Relaxed structures: C2/m Ga2O3(100) on I-42d CdSnAs2(100)

4 cells of Ga2O3(100) on 1 of CdSnAs2(100), with [010] along [010]; the film is strained by +3.2% and +0.7% in the plane and −2.0% along its normal. The learned potential PET-MAD placed the film on the substrate, for up to three pairs of terminations. DFT then relaxed up to 6 Å on each side of the interface, with the rest of the substrate held and the rest of the film rigid, and the same atoms of each slab alone.

The interface (32 As, 16 Cd, 64 Ga, 96 O and 16 Sn atoms), relaxed in r2SCAN+rVV10:
224
Lattice="6.1211 0 0 0 11.989 0 0 0 61.44" pbc="T T F"
As 5.055 0.548 6.635
As 0.711 10.831 6.757
Sn 2.974 11.752 8.22
Sn 5.608 8.914 8.26
Cd 5.687 2.386 8.403
Cd 3.647 6.797 8.618
As 4.612 4.514 9.633
As 1.381 7.628 9.645
As 1.674 1.538 9.682
As 4.464 10.509 9.982
Cd 0.074 0.067 11.241
Sn 3.084 3.046 11.248
Sn 0.055 5.991 11.214
Cd 2.955 8.915 11.34
As 4.563 1.499 12.785
As 1.53 4.496 12.758
As 4.618 7.493 12.785
As 1.53 10.49 12.813
Sn 3.061 0 14.316
Cd 0 2.997 14.316
Cd 3.061 5.995 14.316
Sn 0 8.992 14.316
As 1.558 1.499 15.846
As 1.503 7.493 15.846
As 4.591 10.49 15.818
As 4.591 4.496 15.873
Cd 0 0 17.376
Sn 3.061 2.997 17.376
Sn 0 5.995 17.376
Cd 3.061 8.992 17.376
As 4.563 1.499 18.906
As 1.53 4.496 18.879
As 4.618 7.493 18.906
As 1.53 10.49 18.934
Sn 3.061 0 20.437
Cd 0 2.997 20.437
Cd 3.061 5.995 20.437
Sn 0 8.992 20.437
As 4.591 10.49 21.939
As 1.558 1.499 21.967
As 4.591 4.496 21.994
As 1.503 7.493 21.967
Cd 0 0 23.497
Sn 3.061 2.997 23.497
Sn 0 5.995 23.497
Cd 3.061 8.992 23.497
As 4.563 1.499 25.027
As 1.53 4.496 25
As 4.618 7.493 25.027
As 1.53 10.49 25.055
Cd 0.183 2.839 26.485
Sn 6.085 9.058 26.549
Cd 3.012 6.039 26.587
Sn 3.021 11.973 26.595
As 4.743 4.44 27.785
As 1.392 7.551 28.082
As 1.674 1.543 28.222
As 4.618 10.563 28.182
Cd 5.539 0.819 29.408
Cd 3.432 8.537 29.357
Sn 3.564 2.897 29.537
Sn 0.134 5.725 29.487
As 4.164 6.613 30.939
As 2.347 4.846 30.981
O 2.921 2.425 33.395
O 5.982 2.426 33.369
O 2.871 8.45 33.391
O 5.988 8.44 33.378
O 2.91 11.863 33.39
O 5.971 11.858 33.372
O 6.024 5.849 33.466
O 2.88 5.876 33.608
Ga 4.444 7.145 33.563
Ga 1.385 1.149 33.658
Ga 4.446 1.151 33.657
Ga 1.372 7.168 33.715
Ga 5.99 4.131 34.22
Ga 2.901 10.144 34.208
Ga 5.969 10.138 34.2
Ga 2.909 4.12 34.263
O 4.439 10.151 35.243
O 1.376 4.064 35.289
O 4.461 4.087 35.265
O 1.372 10.157 35.254
O 1.382 1.167 35.534
O 4.447 1.171 35.533
O 4.455 7.207 35.491
O 1.372 7.22 35.579
Ga 2.915 1.142 36.543
Ga 5.975 1.144 36.548
Ga 2.936 7.143 36.512
Ga 5.951 7.146 36.542
Ga 4.448 4.25 37.197
Ga 1.383 4.262 37.204
Ga 1.381 10.248 37.194
Ga 4.442 10.246 37.193
O 2.923 5.467 37.282
O 5.968 5.47 37.302
O 2.913 11.462 37.306
O 5.971 11.463 37.311
O 2.917 2.815 37.382
O 5.973 2.815 37.386
O 2.922 8.817 37.374
O 5.964 8.824 37.381
O 1.384 4.059 39.169
O 4.444 4.059 39.169
O 1.384 10.053 39.169
O 4.444 10.053 39.169
O 1.385 1.356 39.264
O 4.445 1.356 39.264
Ga 2.915 2.582 39.328
Ga 5.975 2.582 39.328
O 1.385 7.35 39.264
O 4.445 7.35 39.264
Ga 2.915 8.577 39.328
Ga 5.975 8.577 39.328
Ga 1.383 5.693 40.097
Ga 4.444 5.693 40.097
Ga 1.383 11.688 40.097
Ga 4.444 11.688 40.097
O 2.914 5.644 41.124
O 5.974 5.644 41.124
O 2.914 11.639 41.124
O 5.974 11.639 41.124
O 2.915 2.735 41.24
O 5.975 2.735 41.24
O 2.915 8.73 41.24
O 5.975 8.73 41.24
Ga 1.385 2.688 42.267
Ga 4.445 2.688 42.267
Ga 1.385 8.682 42.267
Ga 4.445 8.682 42.267
Ga 2.914 5.798 43.036
Ga 5.974 5.798 43.036
Ga 2.914 11.793 43.036
Ga 5.974 11.793 43.036
O 1.383 1.03 43.1
O 4.444 1.03 43.1
O 1.383 7.025 43.1
O 4.444 7.025 43.1
O 1.384 4.322 43.195
O 4.445 4.322 43.195
O 1.384 10.316 43.195
O 4.445 10.316 43.195
O 2.914 5.563 44.992
O 5.974 5.563 44.992
O 2.914 11.558 44.992
O 5.974 11.558 44.992
O 2.915 2.86 45.087
O 5.976 2.86 45.087
O 2.915 8.855 45.087
O 5.976 8.855 45.087
Ga 1.385 4.087 45.151
Ga 4.445 4.087 45.151
Ga 1.385 10.081 45.151
Ga 4.445 10.081 45.151
Ga 2.914 1.204 45.92
Ga 5.974 1.204 45.92
Ga 2.914 7.198 45.92
Ga 5.974 7.198 45.92
O 1.383 1.154 46.947
O 4.444 1.154 46.947
O 1.383 7.149 46.947
O 4.444 7.149 46.947
O 1.385 4.24 47.063
O 4.445 4.24 47.063
O 1.385 10.235 47.063
O 4.445 10.235 47.063
Ga 2.915 4.192 48.09
Ga 5.975 4.192 48.09
Ga 2.915 10.187 48.09
Ga 5.975 10.187 48.09
Ga 1.383 1.308 48.859
Ga 4.444 1.308 48.859
O 2.914 2.535 48.923
O 5.974 2.535 48.923
Ga 1.383 7.303 48.859
Ga 4.444 7.303 48.859
O 2.914 8.53 48.923
O 5.974 8.53 48.923
O 2.914 5.826 49.018
O 5.975 5.826 49.018
O 2.914 11.821 49.018
O 5.975 11.821 49.018
O 1.383 1.075 50.807
O 4.444 1.075 50.807
O 1.383 7.07 50.807
O 4.444 7.07 50.807
O 1.383 4.42 50.881
O 4.444 4.42 50.881
O 1.383 10.414 50.881
O 4.444 10.414 50.881
Ga 2.913 5.632 51.007
Ga 5.973 5.632 51.007
Ga 2.913 11.626 51.007
Ga 5.973 11.626 51.007
Ga 1.383 2.749 51.647
Ga 4.444 2.749 51.647
Ga 1.383 8.743 51.647
Ga 4.444 8.743 51.647
O 2.914 2.711 52.646
O 5.974 2.711 52.646
O 2.914 8.705 52.646
O 5.974 8.705 52.646
O 2.914 5.758 52.944
O 5.975 5.758 52.944
O 2.914 11.752 52.944
O 5.975 11.752 52.944
Ga 1.383 5.742 53.993
Ga 4.444 5.742 53.993
Ga 1.383 11.736 53.993
Ga 4.444 11.736 53.993
Ga 2.912 2.739 54.528
Ga 5.973 2.739 54.528
Ga 2.912 8.733 54.528
Ga 5.973 8.733 54.528
O 1.383 1.466 54.794
O 4.444 1.466 54.794
O 1.383 4.016 54.779
O 4.443 4.016 54.779
O 1.383 7.46 54.794
O 4.444 7.46 54.794
O 1.383 10.011 54.779
O 4.443 10.011 54.779

The strained slab of C2/m Ga2O3(100) alone (64 Ga and 96 O atoms), relaxed in r2SCAN+rVV10:
160
Lattice="6.1211 0 0 0 11.989 0 0 0 34.56" pbc="T T F"
O 2.92 2.432 6.594
O 5.981 2.432 6.594
O 2.92 5.874 6.615
O 5.982 5.874 6.615
O 2.921 8.427 6.594
O 5.981 8.427 6.594
O 2.921 11.868 6.615
O 5.981 11.868 6.615
Ga 1.39 1.159 6.854
Ga 4.451 1.159 6.854
Ga 1.39 7.154 6.854
Ga 4.451 7.153 6.854
Ga 2.921 4.148 7.394
Ga 5.981 4.148 7.394
Ga 2.92 10.143 7.394
Ga 5.981 10.143 7.394
O 1.39 4.135 8.442
O 4.451 4.135 8.442
O 1.39 10.13 8.442
O 4.451 10.13 8.442
O 1.39 1.185 8.735
O 4.451 1.185 8.735
O 1.39 7.18 8.734
O 4.451 7.179 8.735
Ga 2.92 1.148 9.735
Ga 5.981 1.148 9.735
Ga 2.92 7.143 9.735
Ga 5.981 7.143 9.735
Ga 1.39 4.259 10.38
Ga 4.451 4.259 10.38
Ga 1.39 10.253 10.38
Ga 4.451 10.253 10.38
O 2.92 5.47 10.496
O 5.981 5.47 10.497
O 2.92 11.465 10.497
O 5.981 11.465 10.497
O 2.921 2.826 10.568
O 5.981 2.826 10.568
O 2.921 8.82 10.568
O 5.981 8.82 10.568
O 1.39 4.065 12.358
O 4.451 4.065 12.358
O 1.39 10.059 12.358
O 4.451 10.059 12.358
O 1.391 1.362 12.452
O 4.452 1.362 12.452
Ga 2.921 2.588 12.517
Ga 5.982 2.588 12.517
O 1.391 7.356 12.452
O 4.452 7.356 12.452
Ga 2.921 8.583 12.517
Ga 5.982 8.583 12.517
Ga 1.39 5.699 13.285
Ga 4.45 5.699 13.285
Ga 1.39 11.694 13.285
Ga 4.45 11.694 13.285
O 2.92 5.65 14.313
O 5.981 5.65 14.313
O 2.92 11.645 14.313
O 5.981 11.645 14.313
O 2.921 2.741 14.428
O 5.982 2.741 14.428
O 2.921 8.736 14.428
O 5.982 8.736 14.428
Ga 1.391 2.694 15.456
Ga 4.452 2.694 15.456
Ga 1.391 8.688 15.456
Ga 4.452 8.688 15.456
Ga 2.92 5.804 16.224
Ga 5.981 5.804 16.224
Ga 2.92 11.799 16.224
Ga 5.981 11.799 16.224
O 1.39 1.036 16.288
O 4.451 1.036 16.288
O 1.39 7.031 16.288
O 4.451 7.031 16.288
O 1.391 4.328 16.383
O 4.451 4.328 16.383
O 1.391 10.322 16.383
O 4.451 10.322 16.383
O 2.921 5.569 18.181
O 5.981 5.569 18.181
O 2.921 11.564 18.181
O 5.981 11.564 18.181
O 2.922 2.866 18.275
O 5.982 2.866 18.275
Ga 1.391 4.093 18.34
Ga 4.452 4.093 18.34
O 2.922 8.861 18.275
O 5.982 8.861 18.275
Ga 1.391 10.088 18.34
Ga 4.452 10.088 18.34
Ga 2.92 1.21 19.108
Ga 5.981 1.21 19.108
Ga 2.92 7.204 19.108
Ga 5.981 7.204 19.108
O 1.39 1.16 20.136
O 4.45 1.16 20.136
O 1.39 7.155 20.136
O 4.45 7.155 20.136
O 1.391 4.246 20.251
O 4.452 4.246 20.251
O 1.391 10.241 20.251
O 4.452 10.241 20.251
Ga 2.921 4.198 21.279
Ga 5.982 4.198 21.279
Ga 2.921 10.193 21.279
Ga 5.982 10.193 21.279
Ga 1.39 1.314 22.047
Ga 4.45 1.314 22.047
Ga 1.39 7.309 22.047
Ga 4.45 7.309 22.047
O 2.92 2.541 22.111
O 5.981 2.541 22.111
O 2.92 8.536 22.111
O 5.981 8.536 22.111
O 2.921 5.832 22.206
O 5.981 5.832 22.206
O 2.921 11.827 22.206
O 5.981 11.827 22.206
O 1.389 1.081 23.995
O 4.45 1.081 23.995
O 1.389 7.076 23.995
O 4.45 7.076 23.995
O 1.39 4.426 24.069
O 4.45 4.426 24.069
O 1.39 10.421 24.069
O 4.45 10.421 24.069
Ga 2.92 5.638 24.195
Ga 5.98 5.638 24.195
Ga 2.92 11.632 24.195
Ga 5.98 11.632 24.195
Ga 1.39 2.755 24.835
Ga 4.451 2.755 24.835
Ga 1.39 8.749 24.835
Ga 4.451 8.749 24.835
O 2.921 2.717 25.834
O 5.981 2.717 25.834
O 2.921 8.711 25.834
O 5.981 8.711 25.834
O 2.921 5.764 26.133
O 5.981 5.764 26.133
O 2.921 11.758 26.133
O 5.981 11.758 26.133
Ga 1.39 5.748 27.181
Ga 4.451 5.748 27.181
Ga 1.39 11.743 27.181
Ga 4.451 11.743 27.181
Ga 2.919 2.745 27.716
Ga 5.979 2.745 27.716
Ga 2.919 8.739 27.716
Ga 5.979 8.739 27.716
O 1.39 1.472 27.983
O 4.45 1.472 27.983
O 1.389 4.022 27.968
O 4.45 4.022 27.968
O 1.39 7.467 27.983
O 4.45 7.467 27.983
O 1.389 10.017 27.968
O 4.45 10.017 27.968
